Relaxed structures: ScAs3S6

In ScAs3S6, one As atom in 12 (site 1 of 3) was replaced by P, Cd or Sn. All runs used one cell of 40 atoms, in which the atoms and the lattice relaxed.

P substituting for As (site 1 of 3) in ScAs3S6 (P21/m), 1 in 12, relaxed in r2SCAN+D3(BJ):
40
Lattice="0 -7.0305 0 10.9396 0 0.0572 -2.3181 -3.5152 11.1399" pbc="T T T"
Sc 2.043 -4.394 0.309
S 3.994 -6.169 0.432
S 3.994 -2.619 0.432
Sc 1.926 -0.879 0.407
S 10.368 -4.394 1.146
S 10.285 -0.879 1.292
As 6.257 -4.394 1.764
As 6.252 -0.879 1.774
S 1.904 -6.139 2.354
S 7.676 -6.146 2.376
S 1.904 -2.649 2.354
S 7.676 -2.642 2.376
As -0.214 -6.151 3.118
As -0.214 -2.637 3.118
As 2.6 -7.909 4.721
S 0.261 -7.909 4.796
S 5.616 -7.909 4.901
S 0.292 -4.394 4.872
P 2.453 -4.394 4.882
S 5.782 -4.394 4.872
S 2.725 -6.084 6.249
S 2.725 -2.704 6.249
S 8.259 -6.171 6.266
S 8.259 -2.617 6.266
As 5.972 -6.134 6.39
As 5.972 -2.654 6.39
As 8.724 -7.909 7.704
As 9.041 -4.394 8.449
S 6.753 -7.909 8.836
S 1.05 -4.394 8.773
S 0.965 -7.909 8.875
S 6.834 -4.394 8.932
As 2.424 -9.657 9.446
As 2.424 -6.161 9.446
S -1.648 -9.713 10.026
S -1.648 -6.106 10.026
S 4.689 -7.909 10.772
S 4.667 -4.394 10.786
Sc 6.693 -9.667 10.884
Sc 6.693 -6.152 10.884

P substituting for As (site 1 of 3) in ScAs3S6 (P21/m), 1 in 12, relaxed in rVV10:
40
Lattice="0 -7.2067 0 11.1355 0 -0.2891 -2.7115 -3.6034 10.999" pbc="T T T"
Sc 2.046 -4.504 0.303
Sc 1.955 -0.901 0.387
S 4.037 -6.314 0.454
S 4.037 -2.694 0.454
S 10.529 -4.504 0.795
S 10.45 -0.901 0.909
As 6.384 -4.504 1.459
As 6.377 -0.901 1.465
S 7.848 -6.3 2.033
S 7.848 -2.709 2.033
S 1.893 -6.307 2.39
S 1.893 -2.702 2.39
As -0.295 -6.306 3.146
As -0.295 -2.702 3.146
S 5.49 -8.108 4.418
S 5.603 -4.504 4.396
As 2.501 -8.108 4.682
S 0.115 -8.108 4.875
S 0.179 -4.504 4.947
P 2.386 -4.504 4.871
S 8.257 -6.328 5.77
S 8.257 -2.681 5.77
As 5.895 -6.284 5.937
As 5.895 -2.724 5.937
S 2.771 -6.212 6.244
S 2.771 -2.796 6.244
As 8.666 -8.108 7.312
As 8.839 -4.504 7.824
S 6.558 -8.108 8.316
S 6.591 -4.504 8.388
S 0.636 -4.504 8.638
S 0.575 -8.108 8.701
As 2.069 -9.903 9.249
As 2.069 -6.312 9.249
S -2.038 -9.955 9.891
S -2.038 -6.26 9.891
S 4.428 -8.108 10.248
S 4.396 -4.504 10.263
Sc 6.451 -9.908 10.388
Sc 6.451 -6.308 10.388

Cd substituting for As (site 1 of 3) in ScAs3S6 (P21/m), 1 in 12, relaxed in r2SCAN+D3(BJ):
40
Lattice="0 -7.0749 0 10.9717 0 -0.2294 -2.6171 -3.5374 10.8783" pbc="T T T"
Sc 1.936 -4.422 0.299
Sc 1.965 -0.884 0.289
S 3.969 -6.192 0.428
S 3.969 -2.652 0.428
S 10.294 -0.884 0.832
S 10.253 -4.422 0.919
As 6.275 -4.422 1.47
As 6.265 -0.884 1.464
S 7.706 -6.195 2.045
S 7.706 -2.649 2.045
S 1.861 -6.16 2.352
S 1.861 -2.683 2.352
As -0.245 -6.163 3.202
As -0.245 -2.68 3.202
Cd 2.749 -4.422 4.409
S 5.607 -7.959 4.503
S 5.489 -4.422 4.466
As 2.642 -7.959 4.834
S 0.079 -4.422 4.759
S 0.23 -7.959 4.861
S 8.115 -6.18 5.837
S 8.115 -2.663 5.837
As 5.675 -6.208 6.035
As 5.675 -2.636 6.035
S 2.927 -6.259 6.246
S 2.927 -2.585 6.246
As 8.56 -4.422 7.386
As 8.611 -7.959 7.545
S 6.491 -7.959 8.308
S 6.486 -4.422 8.297
S 0.645 -7.959 8.589
S 0.642 -4.422 8.579
As 2.083 -9.726 9.145
As 2.083 -6.192 9.145
S -1.93 -9.708 9.742
S -1.93 -6.21 9.742
S 4.36 -7.959 10.206
S 4.369 -4.422 10.203
Sc 6.41 -9.733 10.35
Sc 6.41 -6.185 10.35

Cd substituting for As (site 1 of 3) in ScAs3S6 (P21/m), 1 in 12, relaxed in rVV10:
40
Lattice="0 -7.2326 0 11.1668 0 -0.3322 -2.7656 -3.6163 10.8771" pbc="T T T"
Sc 1.969 -4.52 0.31
Sc 1.991 -0.904 0.322
S 4.031 -6.33 0.487
S 4.031 -2.711 0.487
S 10.41 -0.904 0.722
S 10.392 -4.52 0.778
As 6.382 -4.52 1.368
As 6.373 -0.904 1.365
S 7.855 -6.332 1.925
S 7.855 -2.709 1.925
S 1.852 -6.3 2.383
S 1.852 -2.74 2.383
As -0.299 -6.304 3.264
As -0.299 -2.737 3.264
S 5.578 -8.137 4.334
S 5.487 -4.52 4.302
Cd 2.739 -4.52 4.473
S 0.047 -4.52 4.845
As 2.644 -8.137 4.861
S 0.163 -8.137 4.954
S 8.258 -6.324 5.646
S 8.258 -2.717 5.646
As 5.74 -6.346 5.903
As 5.74 -2.694 5.903
S 3.008 -6.406 6.312
S 3.008 -2.635 6.312
As 8.691 -8.137 7.309
As 8.687 -4.52 7.289
S 6.529 -8.137 8.144
S 6.528 -4.52 8.147
S 0.53 -8.137 8.603
S 0.539 -4.52 8.578
As 2.013 -9.94 9.141
As 2.013 -6.333 9.141
S -2.034 -9.945 9.769
S -2.034 -6.329 9.769
S 4.334 -8.137 10.04
S 4.338 -4.52 10.041
Sc 6.413 -9.95 10.226
Sc 6.413 -6.323 10.226

Sn substituting for As (site 1 of 3) in ScAs3S6 (P21/m), 1 in 12, relaxed in r2SCAN+D3(BJ):
40
Lattice="0 -7.0851 0 10.9159 0 0.1193 -2.2546 -3.5426 11.1" pbc="T T T"
Sc 1.951 -4.428 0.298
Sc 1.897 -0.886 0.349
S 3.936 -6.204 0.466
S 3.936 -2.652 0.466
S 10.219 -4.428 1.223
S 10.145 -0.886 1.26
As 6.173 -4.428 1.752
As 6.157 -0.886 1.77
S 1.811 -6.2 2.288
S 1.811 -2.657 2.288
S 7.593 -6.197 2.356
S 7.593 -2.659 2.356
As -0.237 -6.174 3.224
As -0.237 -2.683 3.224
Sn 2.969 -4.428 4.555
S 0.311 -7.971 4.838
S 0.273 -4.428 4.77
As 2.732 -7.971 4.931
S 5.809 -7.971 4.958
S 5.968 -4.428 4.959
S 8.354 -6.219 6.348
S 8.354 -2.637 6.348
S 2.884 -6.268 6.365
S 2.884 -2.588 6.365
As 6.051 -6.216 6.482
As 6.051 -2.641 6.482
As 8.804 -7.971 7.806
As 9.009 -4.428 8.383
S 6.787 -7.971 8.828
S 1.062 -4.428 8.802
S 0.985 -7.971 8.881
S 6.819 -4.428 8.904
As 2.449 -9.726 9.434
As 2.449 -6.215 9.434
S -1.611 -9.789 9.947
S -1.611 -6.153 9.947
S 4.666 -7.971 10.73
S 4.637 -4.428 10.748
Sc 6.697 -9.754 10.912
Sc 6.697 -6.187 10.912

Sn substituting for As (site 1 of 3) in ScAs3S6 (P21/m), 1 in 12, relaxed in rVV10:
40
Lattice="0 -7.2406 0 11.1249 0 -0.1099 -2.53 -3.6203 11.0227" pbc="T T T"
Sc 1.923 -4.525 0.31
Sc 1.929 -0.905 0.305
S 3.981 -6.336 0.497
S 3.981 -2.715 0.497
S 10.339 -4.525 1.023
S 10.314 -0.905 0.988
As 6.297 -4.525 1.543
As 6.286 -0.905 1.55
S 7.764 -6.337 2.118
S 7.764 -2.714 2.118
S 1.794 -6.351 2.306
S 1.794 -2.7 2.306
As -0.303 -6.315 3.278
As -0.303 -2.736 3.278
Sn 2.929 -4.525 4.517
S 5.809 -8.146 4.635
S 5.921 -4.525 4.641
S 0.24 -8.146 4.945
As 2.721 -8.146 4.938
S 0.167 -4.525 4.861
S 8.434 -6.347 6.026
S 8.434 -2.704 6.026
As 6.036 -6.357 6.202
As 6.036 -2.694 6.202
S 3.005 -6.413 6.403
S 3.005 -2.637 6.403
As 8.886 -8.146 7.71
As 8.89 -4.525 7.762
S 6.713 -8.146 8.508
S 6.705 -4.525 8.516
S 0.767 -4.525 8.727
S 0.74 -8.146 8.766
As 2.222 -9.949 9.317
As 2.222 -6.343 9.317
S -1.871 -9.962 9.88
S -1.871 -6.33 9.88
S 4.509 -8.146 10.381
S 4.501 -4.525 10.384
Sc 6.591 -9.963 10.597
Sc 6.591 -6.329 10.597
